Relaxed surfaces of Mg16S3TeSe12 (P63/mmc)

Miller indices refer to the conventional cell with roughly a = 15.3 Å, c = 6.4 Å. A slab's termination, or an adsorbate's site, needn't be the most stable one. Unless it was free, the lattice is the bulk crystal's, which may come from another functional.

A (11-21) slab (96 Mg, 18 S, 72 Se and 6 Te atoms), relaxed in r2SCAN with the first 64 atoms held:
192
Lattice="16.6241 0 0 -4.624 15.968 0 0 0 27.986" pbc="T T F"
Se 16.213 1.247 12.105
Mg 1.975 2.628 12.072
Mg 10.13 2.61 12.136
S 4.303 3.944 12.111
Se -0.943 7.834 12.145
Se 0.245 13.204 12.134
Se 10.778 5.253 12.158
Mg 4.917 6.543 12.152
Mg 13.229 6.543 12.152
S 5.532 9.143 12.193
Mg -0.295 10.477 12.167
Mg 7.86 10.459 12.231
Se 10.246 11.84 12.198
Mg 2.605 14.527 12.152
Mg 10.917 14.527 12.152
Se 4.966 15.851 12.169
Se 6.064 0.774 13.34
Mg 15.099 3.406 13.332
Mg 6.63 3.473 13.34
Se 0.841 4.723 13.325
Mg 1.491 7.335 13.34
Mg -0.944 15.43 13.3
Te 12.615 2.039 13.379
S 7.244 6.075 13.379
Mg 9.573 7.388 13.419
Se 12.007 8.683 13.419
Se 2.07 9.963 13.379
Mg 4.434 11.25 13.419
Se 6.761 12.602 13.434
Se -3.346 14.034 13.379
Mg 7.368 15.24 13.427
Mg 12.604 11.337 13.458
Mg 3.204 4.264 14.527
Mg 0.147 0.195 14.607
Mg 8.459 0.195 14.607
Se 2.542 1.588 14.561
Se 9.016 2.909 14.601
Mg 11.375 4.266 14.623
Se 13.844 5.544 14.59
S 3.82 6.866 14.566
Mg -2.165 8.179 14.607
Mg 6.147 8.179 14.607
S 8.473 9.493 14.648
Se -1.551 10.814 14.625
Mg 0.919 12.092 14.592
Se 3.277 13.449 14.614
Mg 9.089 12.095 14.687
Se 9.752 14.771 14.654
Mg 4.925 1.119 15.787
Se 15.64 2.325 15.835
Se 5.532 3.757 15.78
Mg -0.311 5.021 15.756
Mg 7.86 5.108 15.795
Se 10.224 6.395 15.835
Se 0.287 7.676 15.796
Mg 2.721 8.971 15.795
S 5.05 10.283 15.835
Te -0.321 14.32 15.835
Mg 13.237 0.928 15.914
Mg 10.802 9.024 15.875
Se 11.453 11.636 15.89
Mg 5.663 12.886 15.875
Mg -2.806 12.952 15.883
Se 6.23 15.584 15.875
Se 8.411 1.942 7.118
Se 12.919 4.83 7.076
Se -2.04 9.832 7.092
Se 2.357 12.698 7.124
Se 9.417 13.862 7.114
Se 7.665 8.695 7.202
S 1.789 0.925 7.329
S 3.324 5.801 7.418
Mg 3.082 15.227 7.399
Mg 10.564 3.384 7.47
Mg 13.835 7.249 7.462
Mg 8.519 11.162 7.524
Mg 0.068 11.325 7.491
Mg 11.536 15.404 7.487
Mg 2.614 3.273 7.685
Mg 5.369 7.211 7.65
Te 5.653 14.609 8.102
Se 14.916 1.543 8.332
Se -0.386 6.607 8.34
Se -1.115 13.478 8.336
Mg 15.033 4.176 8.415
Se 9.397 5.453 8.439
Se 10.858 10.628 8.405
Mg -3.336 11.767 8.352
Mg 8.201 15.762 8.434
Mg 3.88 0.181 8.488
Mg 7.174 3.765 8.528
Mg 9.841 8.056 8.512
Se 4.213 9.351 8.464
Mg 4.497 11.968 8.486
S 4.849 2.759 8.577
Mg 2.082 7.635 8.6
Mg 9.042 0.938 9.598
Mg 0.708 1.184 9.633
Se 11.429 2.216 9.618
Mg 11.874 5.007 9.647
Mg -1.433 8.815 9.619
Mg 9.814 12.88 9.647
Mg 1.337 12.986 9.645
Se 1.877 15.64 9.637
Se 12.508 7.596 9.675
Mg 6.607 8.94 9.746
Se 0.882 10.12 9.67
Se 7.229 11.568 9.732
Se 12.162 14.211 9.667
S 1.367 3.676 9.786
Mg 3.819 4.916 9.78
S 6.087 6.21 9.804
Mg 13.859 1.712 10.811
Mg 0.19 5.69 10.844
Mg -2.126 13.76 10.849
Se 3.047 0.466 10.933
Mg 5.366 1.838 10.902
Se 14.367 4.424 10.908
Mg 3.242 9.566 10.945
Mg 11.305 9.683 10.943
Te -2.766 10.998 10.941
Mg 6.095 13.686 10.894
Se 8.565 14.997 10.928
Se 7.803 3.065 10.954
Mg 8.342 5.716 10.951
S 2.6 7.009 10.995
Se 8.962 8.371 10.996
Se 3.737 12.353 10.961
Se 2.024 4.55 16.983
Mg 4.488 5.897 16.978
S 6.802 7.193 16.96
Se 13.233 8.54 17.045
Mg 7.385 9.861 17.008
Se 1.559 11.095 17.035
S 7.968 12.464 16.997
Se 7.293 0.556 17.06
Mg 9.73 1.827 17.1
Mg 1.379 1.884 17.072
Se 12.092 3.139 17.057
Mg 12.552 5.921 17.083
Mg -0.863 9.812 17.093
Mg 10.373 13.749 17.111
Mg 2.139 13.798 17.115
Se -3.851 15.123 17.05
Se 8.57 3.962 18.316
Mg 9.074 6.609 18.303
Mg 0.882 6.669 18.299
Se 3.361 7.939 18.27
S 9.649 9.368 18.252
Mg 3.99 10.534 18.26
Mg 11.926 10.612 18.349
Se -2.105 11.858 18.317
Se 4.421 13.289 18.319
Mg 6.768 14.546 18.326
Se 3.712 1.406 18.365
Mg 14.503 2.487 18.415
Mg 6.078 2.704 18.363
Te 14.984 5.401 18.411
Mg -1.536 14.439 18.44
Se 9.294 15.837 18.373
Mg 5.957 7.611 19.311
S 6.355 10.131 19.333
Mg 8.55 11.781 19.328
Mg 2.6 3.785 19.442
S 10.906 12.783 19.433
Mg 11.286 3.455 19.523
Se 4.981 4.944 19.464
Mg 13.784 7.881 19.522
Mg 0.794 11.397 19.537
Mg 11.877 15.387 19.47
Mg 3.198 15.726 19.521
Se 10.252 0.826 19.583
Se 0.332 2.055 19.586
Se 11.502 6.129 19.559
Se -0.308 8.907 19.61
Se 0.985 14.043 19.624
Mg 10.346 8.265 20.4
Mg 5.326 12.075 20.434
Mg 12.535 0.22 20.546
Mg 7.268 4.497 20.505
Mg 2.033 8.288 20.532
Mg -3.506 12.297 20.456
Mg 4.353 0.145 20.569
S 7.315 13.557 20.633
Mg -0.762 4.082 20.666
Se 8.013 6.969 20.791
Se 2.976 10.708 20.847
Se 13.405 2.685 20.915
Se 1.378 5.648 20.854
Se 12.458 9.701 20.87
Se -2.638 14.711 20.891
Te 6.602 1.704 21.207

A (11-20) slab (64 Mg, 12 S, 48 Se and 4 Te atoms), relaxed in r2SCAN with the first 48 atoms held:
128
Lattice="6.3933 0 0 0 26.5793 0 0 0 29.6656" pbc="T T F"
S 1.598 1.071 12.851
Mg 0 3.214 12.852
Mg 3.197 3.214 12.852
Se 4.795 5.46 12.904
Se 1.598 7.737 12.942
Se 4.795 18.843 12.942
Se 1.598 21.119 12.904
Mg 0 23.365 12.852
Mg 3.197 23.365 12.852
S 4.795 25.509 12.851
Mg 0.02 10.024 13.014
Mg 3.176 10.024 13.014
Se 4.795 12.212 12.987
Se 1.598 14.367 12.987
Mg 3.217 16.555 13.014
Mg 6.373 16.555 13.014
Mg 0 0 14.708
Mg 3.197 0 14.708
Se 4.795 2.165 14.747
Se 1.598 24.414 14.747
Se 1.598 4.382 14.771
Mg 0 6.645 14.833
Mg 3.197 6.645 14.833
Mg 0 19.934 14.833
Mg 3.197 19.934 14.833
Se 4.795 22.197 14.771
Se 4.795 8.907 14.895
Se 1.598 11.124 14.919
Se 4.795 15.455 14.919
Se 1.598 17.672 14.895
Mg 0 13.29 14.958
Mg 3.197 13.29 14.958
Se 1.598 1.078 16.679
Mg 3.217 3.265 16.652
Mg 6.373 3.265 16.652
Se 4.795 5.553 16.724
Se 1.598 21.026 16.724
Mg 0.02 23.314 16.652
Mg 3.176 23.314 16.652
Se 4.795 25.501 16.679
Se 1.598 7.83 16.761
Mg 0 10.075 16.813
Mg 3.197 10.075 16.813
S 4.795 12.219 16.815
S 1.598 14.36 16.815
Mg 0 16.504 16.813
Mg 3.197 16.504 16.813
Se 4.795 18.75 16.761
Se 4.859 1.863 7.039
Se 1.662 24.716 7.039
Se 1.745 4.205 7.061
Se 4.942 22.374 7.061
Mg 0.715 6.32 7.698
Mg 3.911 20.259 7.698
Mg 3.25 0.012 7.756
Mg 0.053 26.568 7.756
Se 1.474 8.739 7.902
Se 4.671 17.84 7.902
Mg 0.088 3.191 8.746
Mg 3.285 23.388 8.746
Mg 3.338 3.225 8.823
Mg 0.141 23.354 8.823
Se 4.694 12.205 8.883
Se 1.498 14.374 8.883
Se 5.007 5.535 9.015
Se 1.81 21.045 9.015
Mg 3.112 10.204 9.17
Mg 6.321 10.271 9.164
Mg 3.124 16.309 9.164
Mg 6.308 16.376 9.17
S 1.647 1.14 9.316
S 4.843 25.44 9.316
Se 1.684 4.366 10.932
Mg 3.35 6.318 10.945
Te 4.754 8.757 10.914
Mg 3.136 13.29 10.873
Mg 6.333 13.289 10.873
Te 1.558 17.822 10.914
Mg 0.154 20.261 10.945
Se 4.88 22.214 10.932
S 4.816 2.167 11.027
S 1.619 24.413 11.027
Mg 0.022 0.001 11.084
Mg 3.218 -0.001 11.084
Mg 0.026 6.359 11.137
Se 1.548 11.14 11.056
Se 4.745 15.439 11.056
Mg 3.223 20.22 11.137
Mg 3.223 6.931 18.529
Mg 0.026 19.649 18.529
Se 4.745 2.15 18.609
S 1.619 11.123 18.638
Mg 0.022 13.29 18.582
Mg 3.218 13.289 18.582
S 4.816 15.456 18.638
Se 1.548 24.43 18.609
Mg 0.154 6.971 18.721
Se 4.88 8.924 18.734
Se 1.684 17.655 18.734
Mg 3.35 19.608 18.721
Mg 3.136 0 18.792
Mg 6.333 0 18.792
Te 1.558 4.532 18.752
Te 4.754 22.047 18.752
S 4.843 12.15 20.35
S 1.647 14.429 20.35
Mg 3.124 3.019 20.502
Mg 6.308 3.086 20.495
Mg 3.112 23.493 20.495
Mg 6.321 23.56 20.502
Se 1.81 7.755 20.65
Se 5.007 18.824 20.65
Se 1.498 1.084 20.782
Mg 0.141 10.064 20.843
Mg 3.338 16.515 20.843
Se 4.694 25.495 20.782
Mg 3.285 10.099 20.92
Mg 0.088 16.48 20.92
Se 4.671 4.551 21.763
Se 1.474 22.029 21.763
Mg 0.053 13.278 21.91
Mg 3.25 13.301 21.91
Mg 3.911 6.969 21.968
Mg 0.715 19.61 21.968
Se 4.942 9.084 22.604
Se 1.662 11.426 22.627
Se 4.859 15.153 22.627
Se 1.745 17.495 22.604

A (11-21) slab (96 Mg, 18 S, 72 Se and 6 Te atoms), relaxed in r2SCAN with the first 80 atoms held:
192
Lattice="16.6241 0 0 -4.624 15.968 0 0 0 29.189" pbc="T T F"
Se 3.073 0.485 12.096
Mg 13.855 1.75 12.072
Mg 5.401 1.837 12.111
Se 14.452 4.404 12.111
Mg 0.262 5.699 12.111
Mg -2.157 13.815 12.103
Se 7.765 3.124 12.151
Mg 8.344 5.752 12.191
S 2.591 7.012 12.151
Se 8.994 8.364 12.206
Mg 3.204 9.614 12.191
Mg 11.359 9.681 12.199
Te -2.78 11.048 12.151
Se 3.771 12.312 12.19
Mg 6.155 13.625 12.23
Se 8.557 15.021 12.151
Se 16.213 1.247 13.332
Mg 1.975 2.628 13.299
S 4.303 3.944 13.338
Mg 10.13 2.61 13.363
Se 10.778 5.253 13.385
Mg 4.917 6.543 13.379
Mg 13.229 6.543 13.379
Se -0.943 7.834 13.372
S 5.532 9.143 13.42
Mg -0.295 10.477 13.394
Se 10.246 11.84 13.425
Se 0.245 13.204 13.361
Mg 2.605 14.527 13.379
Mg 10.917 14.527 13.379
Se 4.966 15.851 13.396
Mg 7.86 10.459 13.458
Mg -0.944 15.43 14.527
Se 6.064 0.774 14.567
Te 12.615 2.039 14.607
Mg 15.099 3.406 14.559
Mg 6.63 3.473 14.567
Se 0.841 4.723 14.552
S 7.244 6.075 14.607
Mg 1.491 7.335 14.567
Mg 9.573 7.388 14.646
Se 12.007 8.683 14.646
Se 2.07 9.963 14.607
Mg 4.434 11.25 14.646
Se -3.346 14.034 14.607
Mg 12.604 11.337 14.686
Se 6.761 12.602 14.661
Mg 7.368 15.24 14.654
Mg 0.147 0.195 15.834
Mg 8.459 0.195 15.834
Se 2.542 1.588 15.788
Se 9.016 2.909 15.828
Mg 3.204 4.264 15.755
Mg 11.375 4.266 15.85
Se 13.844 5.544 15.817
S 3.82 6.866 15.793
Mg -2.165 8.179 15.834
Mg 6.147 8.179 15.834
Mg 0.919 12.092 15.819
Se 3.277 13.449 15.841
S 8.473 9.493 15.875
Se -1.551 10.814 15.852
Mg 9.089 12.095 15.914
Se 9.752 14.771 15.881
Mg 4.925 1.119 17.014
Se 5.532 3.757 17.007
Mg -0.311 5.021 16.983
Mg 7.86 5.108 17.022
Se 0.287 7.676 17.023
Mg 2.721 8.971 17.022
Mg 13.237 0.928 17.141
Se 15.64 2.325 17.062
Se 10.224 6.395 17.062
Mg 10.802 9.024 17.102
S 5.05 10.283 17.062
Se 11.453 11.636 17.117
Mg 5.663 12.886 17.102
Mg -2.806 12.952 17.11
Te -0.321 14.32 17.062
Se 6.23 15.584 17.102
Se 12.229 1.222 7.094
Se 1.63 9.001 7.178
Se 6.114 11.881 7.167
Mg 7.114 14.337 7.327
Mg 14.313 2.782 7.426
S 0.164 4.011 7.373
Mg 1.083 6.304 7.538
Mg 3.678 10.588 7.45
Se 13.149 4.844 8.338
Se -2.16 9.805 8.345
Se 2.473 12.696 8.346
Se 9.424 13.997 8.33
Se 8.285 1.889 8.355
Mg 10.691 2.955 8.474
Se 7.668 8.407 8.467
Mg 0.217 10.912 8.476
S 1.781 0.722 8.562
S 3.271 5.909 8.602
Mg 8.155 10.933 8.557
Mg 3.089 15.277 8.64
Mg 2.224 3.177 8.669
Mg 13.874 7.287 8.71
Mg 11.599 15.417 8.704
Mg 5.384 7.195 8.881
Mg 12.809 0.197 9.544
Se 10.701 10.624 9.549
Se -1.052 13.345 9.528
Se 9.504 5.287 9.595
Mg 13.191 11.749 9.552
Te 5.624 14.829 9.637
Mg 3.895 0.04 9.668
Se 15.064 1.589 9.658
S 4.722 2.79 9.737
Mg 7.088 3.776 9.707
Mg -0.973 4.258 9.661
Se -0.332 6.821 9.71
Mg 9.895 7.913 9.733
Mg 2.115 8.041 9.729
Mg 4.941 12.1 9.709
Se 4.375 9.434 9.763
Mg 11.881 4.914 10.833
Mg 9.712 12.817 10.833
Mg 1.272 12.891 10.845
Mg 0.792 1.084 10.894
Mg 8.932 1.078 10.877
Se 11.436 2.268 10.913
Mg 3.731 4.838 10.946
Se 12.507 7.554 10.893
Mg -1.487 8.925 10.875
Se 12.114 14.16 10.864
Se 1.852 15.59 10.858
S 1.344 3.661 10.988
S 6.048 6.174 11.019
Mg 6.696 8.846 11.004
Se 0.882 10.195 10.954
Se 7.291 11.54 10.992
Se 2.009 4.602 18.236
Mg 4.41 5.966 18.245
S 6.765 7.149 18.183
Mg 7.315 9.742 18.194
S 7.963 12.476 18.235
Se 7.259 0.52 18.282
Mg 1.326 1.804 18.289
Mg 9.659 1.755 18.305
Se 12.136 3.159 18.327
Se 13.211 8.499 18.277
Mg -0.95 9.73 18.299
Se 1.606 11.126 18.305
Se -3.904 15.082 18.28
Mg 12.715 5.86 18.392
Mg 2.245 13.766 18.381
Mg 10.267 13.803 18.418
S 9.658 9.2 19.437
Mg 4.254 10.699 19.425
Se 3.709 1.237 19.53
Mg 14.737 2.63 19.521
Se 8.391 3.951 19.488
Mg 9.031 6.571 19.509
Mg 0.929 7.049 19.498
Se -2.227 11.859 19.533
Mg 5.999 2.633 19.591
Se 3.378 8.084 19.564
Mg 11.874 10.53 19.574
Mg -1.605 14.444 19.643
Mg 6.791 14.95 19.556
Se 4.559 13.352 19.679
Se 9.282 15.958 19.709
Te -1.461 5.42 19.903
Mg 8.617 11.318 20.299
Mg 2.633 3.428 20.447
Mg 10.768 3.504 20.484
Mg 5.909 7.718 20.531
S 6.41 10.139 20.53
Mg 0.214 11.49 20.467
Se 4.784 4.852 20.737
S 10.71 12.613 20.673
Mg 11.868 15.633 20.689
Mg 3.332 15.696 20.733
Se 10.271 0.939 20.822
Se 0.351 2.175 20.803
Se 11.442 5.983 20.795
Mg 13.948 7.914 20.762
Se -0.287 8.973 20.816
Se 0.946 13.934 20.888
Mg 7.098 4.47 21.747
Mg 10.351 8.123 21.653
Mg 12.932 12.289 21.696
Mg 4.334 0.027 21.824
Se 7.938 6.903 21.994
Se 12.424 9.622 22.079
Se -2.735 14.677 22.093
Te 6.557 1.633 22.396

A (10-10) slab (32 Mg, 6 S, 24 Se and 2 Te atoms), relaxed in r2SCAN with the first 24 atoms held:
64
Lattice="6.3933 0 0 0 15.3456 0 0 0 26.5794" pbc="T T F"
Mg 0.02 2.017 11.724
Mg 3.176 2.017 11.724
Mg 0.02 13.328 11.724
Mg 3.176 13.328 11.724
Mg 0 5.817 11.775
Mg 3.197 5.817 11.775
Mg 0 9.529 11.775
Mg 3.197 9.529 11.775
Se 1.598 0 12.806
Se 1.598 3.922 12.824
S 1.598 7.673 12.848
Se 1.598 11.423 12.824
Se 4.795 1.99 13.912
S 4.795 5.819 13.919
S 4.795 9.527 13.919
Se 4.795 13.355 13.912
Mg 0 0 14.99
Mg 3.197 0 14.99
Mg 0 3.961 14.99
Mg 3.197 3.961 14.99
Mg 0 7.673 14.99
Mg 3.197 7.673 14.99
Mg 0 11.384 14.99
Mg 3.197 11.384 14.99
Se 4.795 1.955 7.172
Se 4.795 13.391 7.172
Se 4.795 5.768 7.274
Se 4.795 9.577 7.274
Mg 3.339 0 8.234
Mg 6.251 0 8.234
Mg 3.354 3.853 8.427
Mg 6.236 3.853 8.427
Mg 3.354 11.492 8.427
Mg 6.236 11.492 8.427
Mg 3.35 7.673 8.451
Mg 6.24 7.673 8.451
Se 1.598 1.961 9.292
Se 1.598 13.385 9.292
Se 1.598 5.783 9.401
Se 1.598 9.563 9.401
Te 4.795 0 10.635
Se 4.795 3.901 10.709
Se 4.795 7.673 10.735
Se 4.795 11.445 10.709
S 1.598 5.818 15.937
S 1.598 9.527 15.937
Se 1.598 1.964 15.988
Se 1.598 13.381 15.988
S 4.795 7.673 17.204
Se 4.795 0 17.302
Se 4.795 3.928 17.273
Se 4.795 11.418 17.273
Mg 0.162 5.828 18.101
Mg 3.034 5.828 18.101
Mg 0.162 9.518 18.101
Mg 3.034 9.518 18.101
Mg 0.152 1.994 18.229
Mg 3.045 1.994 18.229
Mg 0.152 13.352 18.229
Mg 3.045 13.352 18.229
Se 1.598 3.936 19.317
Se 1.598 7.673 19.307
Se 1.598 11.41 19.317
Te 1.598 0 19.719

A (20-21) slab (96 Mg, 18 S, 72 Se and 6 Te atoms), relaxed in r2SCAN with the first 64 atoms held:
192
Lattice="15.3456 0 0 7.6728 18.4421 0 0 0 26.6999" pbc="T T F"
Se 5.683 4.764 11.772
Se 9.663 4.764 11.772
S 13.491 4.769 11.767
S 17.2 4.769 11.767
Se 13.438 13.908 11.846
Se 17.253 13.908 11.846
Se 9.618 13.975 11.782
Se 21.073 13.975 11.782
Mg 1.856 2.116 12.102
Mg 5.655 2.066 12.122
Mg 9.69 2.066 12.122
Mg 13.49 2.116 12.102
Mg 7.673 15.939 12.083
Mg 3.712 6.649 12.177
Mg 7.673 6.649 12.177
Mg 11.634 6.649 12.177
Mg 15.346 6.649 12.177
Mg 5.655 11.232 12.231
Mg 9.69 11.232 12.231
Mg 11.509 15.87 12.177
Mg 19.182 15.87 12.177
Mg 13.49 11.182 12.252
Mg 17.201 11.182 12.252
Mg 15.346 15.802 12.271
Se 9.581 17.832 12.507
Se 21.11 17.832 12.507
Se 5.683 8.534 12.581
Se 9.663 8.534 12.581
S 13.491 8.529 12.586
S 17.2 8.529 12.586
Se 13.4 17.765 12.571
Se 17.291 17.765 12.571
Se 15.346 2.42 14.028
Te 7.673 2.349 14.096
Se 3.775 2.383 14.063
Se 11.571 2.383 14.063
Se 7.673 11.547 14.118
Se 11.595 11.534 14.131
S 15.346 11.516 14.147
Se 19.096 11.534 14.131
Mg 1.856 4.333 14.405
Mg 13.49 4.333 14.405
Mg 7.673 18.183 14.415
Mg 5.655 4.31 14.455
Mg 9.69 4.31 14.455
Mg 3.712 8.865 14.48
Mg 7.673 8.865 14.48
Mg 11.634 8.865 14.48
Mg 15.346 8.865 14.48
Mg 5.655 13.421 14.505
Mg 9.69 13.421 14.505
Mg 15.346 17.99 14.545
Mg 11.509 18.086 14.48
Mg 19.182 18.086 14.48
Mg 13.49 13.398 14.555
Mg 17.201 13.398 14.555
Se 3.751 6.197 14.83
Se 7.673 6.184 14.842
Se 11.595 6.197 14.83
S 15.346 6.214 14.813
Se 11.571 15.348 14.897
Se 15.346 15.311 14.933
Se 19.12 15.348 14.897
Te 7.673 15.382 14.864
Se 5.671 0.252 7.075
Se 9.675 0.252 7.075
Se 5.703 9.435 7.135
Se 9.643 9.435 7.135
Se 13.479 9.31 7.228
Se 17.213 9.31 7.228
S 1.856 0.353 7.332
S 13.489 0.353 7.332
Mg 7.673 11.139 7.468
Mg 7.673 1.894 7.562
Mg 3.748 1.961 7.6
Mg 11.598 1.961 7.6
Mg 11.617 11.086 7.643
Mg 15.346 11.077 7.645
Mg 19.074 11.086 7.643
Se 5.746 13.513 7.73
Se 9.6 13.513 7.73
Mg 13.291 15.983 7.698
Mg 17.4 15.983 7.698
Mg 15.346 2.001 7.769
Se 5.686 4.164 7.758
Se 9.66 4.164 7.758
Mg 5.722 6.798 7.797
Mg 9.623 6.798 7.797
Se 13.404 13.282 7.792
Se 17.287 13.282 7.792
Mg 9.589 16.187 7.779
Mg 21.102 16.187 7.779
S 1.833 4.186 7.995
S 13.512 4.186 7.995
Mg 13.538 6.696 7.953
Mg 17.153 6.696 7.953
Se 3.792 7.117 9.537
Se 7.673 7.115 9.483
Se 11.554 7.117 9.537
Te 15.346 16.342 9.454
Se 11.488 16.398 9.486
Se 19.204 16.398 9.486
Se 7.673 16.466 9.474
S 15.346 7.102 9.617
Mg 7.673 13.76 9.617
Mg 7.673 4.399 9.726
Mg 13.348 18.408 9.747
Mg 17.343 18.408 9.747
Mg 1.854 0.01 9.826
Mg 13.492 0.01 9.826
Mg 3.733 4.422 9.775
Mg 11.613 4.422 9.775
Mg 5.655 9.091 9.827
Mg 9.69 9.091 9.827
Mg 15.346 13.505 9.839
Mg 11.469 13.609 9.765
Mg 19.222 13.609 9.765
Mg 15.346 4.408 9.879
Mg 13.482 9.043 9.911
Mg 17.209 9.043 9.911
Se 7.673 1.769 10.221
Se 3.788 1.801 10.254
Se 11.557 1.801 10.254
S 15.346 1.811 10.306
Se 11.573 10.941 10.311
Se 15.346 10.897 10.343
Se 19.118 10.941 10.311
Te 7.673 11.015 10.263
S 13.474 9.164 16.301
S 17.217 9.164 16.301
Se 5.709 9.154 16.383
Se 9.637 9.154 16.383
Se 13.415 18.313 16.397
Se 17.276 18.313 16.397
Se 9.589 18.397 16.392
Se 21.102 18.397 16.392
Mg 15.346 10.961 16.7
Mg 3.835 1.785 16.819
Mg 11.511 1.785 16.819
Mg 13.486 6.587 16.771
Mg 17.205 6.587 16.771
Mg 7.673 10.984 16.835
Mg 11.629 10.952 16.83
Mg 19.062 10.952 16.83
Mg 7.673 1.659 16.915
Mg 15.346 1.801 16.893
Mg 5.705 6.523 16.895
Mg 9.64 6.523 16.895
Mg 13.486 15.628 16.937
Mg 17.206 15.628 16.937
Mg 9.689 15.718 16.944
Mg 21.002 15.718 16.944
Se 1.879 3.804 17.09
Se 13.466 3.804 17.09
S 13.432 12.927 17.093
S 17.259 12.927 17.093
Se 5.755 3.769 17.158
Se 9.591 3.769 17.158
Se 5.703 12.973 17.171
Se 9.643 12.973 17.171
Mg 15.346 13.243 18.637
S 15.346 15.739 18.693
Mg 3.796 4.14 18.794
Mg 11.55 4.14 18.794
Mg 15.346 4.251 18.807
Se 3.749 6.777 18.767
Se 11.597 6.777 18.767
Se 15.346 6.881 18.777
Mg 7.673 13.34 18.831
Mg 11.623 13.276 18.782
Mg 19.068 13.276 18.782
Mg 7.673 3.926 18.91
Mg 13.533 9.02 18.885
Mg 17.158 9.02 18.885
Se 11.582 15.936 18.926
Se 19.109 15.936 18.926
Se 7.673 15.98 18.896
Mg 13.361 18.145 19.027
Mg 17.33 18.145 19.027
Mg 5.698 9.056 19.055
Mg 9.648 9.056 19.055
Mg 9.645 18.152 19.068
Mg 21.046 18.152 19.068
Te 7.673 6.756 19.189
S 15.346 10.705 19.18
Se 7.673 1.309 19.546
Se 3.856 1.487 19.468
Se 11.489 1.487 19.468
Se 7.673 10.742 19.497
Se 11.625 10.689 19.487
Se 19.066 10.689 19.487
Te 15.346 1.56 19.854
